Relaxed surfaces of PtZn (P4/mmm)

Miller indices refer to the conventional cell with roughly a = 2.9 Å, c = 3.5 Å. A slab's termination, or an adsorbate's site, needn't be the most stable one. Unless it was free, the lattice is the bulk crystal's, which may come from another functional.

A (101) slab (7 Pt and 7 Zn atoms), relaxed in r2SCAN:
14
Lattice="2.855 0 0 0 4.4946 0 0 0 27.4502" pbc="T T F"
Zn 1.427 2.393 7.026
Pt 0 0.157 7.215
Zn 1.427 0.451 9.338
Pt 0 2.677 9.321
Pt 0 0.86 11.531
Zn 1.427 3.11 11.509
Zn 1.427 1.301 13.725
Pt 0 3.549 13.725
Pt 0 1.742 15.92
Zn 1.427 3.988 15.942
Zn 1.427 2.152 18.113
Pt 0 4.42 18.129
Pt 0 2.446 20.236
Zn 1.427 0.21 20.424

A (102) slab (22 Pt and 22 Zn atoms), relaxed in r2SCAN:
44
Lattice="5.71 0 0 0 6.6824 0 0 0 30.5342" pbc="T T F"
Zn 1.427 0.081 7.369
Pt 2.903 1.967 8.075
Pt 5.662 1.967 8.075
Zn 1.427 4.009 8.489
Zn 4.282 4.068 8.462
Pt 2.88 6.015 9.308
Pt 5.685 6.015 9.308
Zn 1.427 1.486 10.124
Zn 4.282 1.455 10.145
Pt 2.856 3.612 10.828
Pt 5.709 3.612 10.828
Zn 1.427 5.725 11.526
Zn 4.282 5.723 11.559
Pt 0.005 1.155 12.315
Pt 2.85 1.155 12.315
Zn 1.427 3.291 13.031
Zn 4.282 3.288 13.035
Pt 0.002 5.406 13.779
Pt 2.853 5.406 13.779
Zn 1.427 0.843 14.541
Zn 4.282 0.845 14.533
Pt 0 2.97 15.267
Pt 2.855 2.97 15.267
Zn 1.427 5.096 16.001
Zn 4.282 5.098 15.993
Pt 2.857 0.534 16.755
Pt 5.708 0.534 16.755
Zn 4.282 2.65 17.503
Zn 1.427 2.653 17.499
Pt 2.86 4.785 18.219
Pt 5.705 4.785 18.219
Zn 1.427 0.218 18.975
Zn 4.282 0.216 19.008
Pt 0.001 2.328 19.706
Pt 2.854 2.328 19.706
Zn 1.427 4.486 20.389
Zn 4.282 4.455 20.41
Pt 0.025 6.608 21.226
Pt 2.83 6.608 21.226
Zn 4.282 1.932 22.046
Zn 1.427 1.873 22.072
Pt 0.048 3.974 22.459
Pt 2.807 3.974 22.459
Zn 4.282 5.86 23.166

A (100) slab (10 Pt and 10 Zn atoms), relaxed in r2SCAN:
20
Lattice="2.855 0 0 0 6.9427 0 0 0 28.495" pbc="T T F"
Pt 0 0 7.359
Zn 1.427 1.81 8.488
Zn 1.427 5.133 8.488
Pt 0 3.471 9.848
Pt 0 0 10.057
Zn 1.427 1.766 11.386
Zn 1.427 5.177 11.386
Pt 0 0 12.829
Pt 0 3.471 12.815
Zn 1.427 1.736 14.247
Zn 1.427 5.207 14.247
Pt 0 0 15.68
Pt 0 3.471 15.666
Zn 1.427 1.706 17.109
Zn 1.427 5.237 17.109
Pt 0 3.471 18.438
Pt 0 0 18.647
Zn 1.427 1.662 20.007
Zn 1.427 5.281 20.007
Pt 0 3.471 21.135

A (001) slab (10 Pt and 10 Zn atoms), relaxed in r2SCAN:
20
Lattice="2.855 0 0 0 5.71 0 0 0 31.5767" pbc="T T F"
Zn 1.427 4.282 7.431
Pt 0 0.074 8.871
Pt 0 2.781 8.871
Zn 1.427 4.282 10.538
Zn 1.427 1.427 10.613
Pt 0 2.867 12.319
Pt 0 5.698 12.319
Zn 1.427 1.427 14.049
Zn 1.427 4.282 14.057
Pt 0 0 15.788
Pt 0 2.855 15.788
Zn 1.427 1.427 17.519
Zn 1.427 4.282 17.528
Pt 0 0.012 19.258
Pt 0 2.843 19.258
Zn 1.427 1.427 21.039
Zn 1.427 4.282 20.964
Pt 0 2.929 22.706
Pt 0 5.636 22.706
Zn 1.427 1.427 24.146
